Relaxed crystal structures

Li2MnCrO4 (C2/m), relaxed in r2SCAN+U:
{"group": "C2/m", "cell": {"a": 9.724, "b": 2.856, "c": 5.231, "beta": 96.39}, "sites": [["Cr", "2a", 0, 0, 0], ["Mn", "2d", 0, 0.5, 0.5], ["Li", "4i", 0.2526, 0, 0.779], ["O", "4i", 0.1056, 0, 0.3573], ["O", "4i", 0.6198, 0, 0.8824]]}

Na2CrTiO4 (C2/m), relaxed in r2SCAN+U:
{"group": "C2/m", "cell": {"a": 10.754, "b": 3.045, "c": 5.244, "beta": 99.37}, "sites": [["Cr", "2a", 0, 0, 0], ["Ti", "2d", 0, 0.5, 0.5], ["Na", "4i", 0.2506, 0, 0.7509], ["O", "4i", 0.1007, 0, 0.3596], ["O", "4i", 0.599, 0, 0.8717]]}

Li2CrVO4 (Imma), relaxed in r2SCAN+U:
{"group": "Imma", "cell": {"a": 5.818, "b": 5.852, "c": 8.288}, "sites": [["Li", "4a", 0, 0, 0], ["Cr", "4b", 0, 0, 0.5], ["V", "4c", 0.25, 0.25, 0.25], ["Li", "4d", 0.25, 0.25, 0.75], ["O", "8h", 0, 0.0135, 0.2576], ["O", "8i", 0.234, 0.25, 0.4964]]}
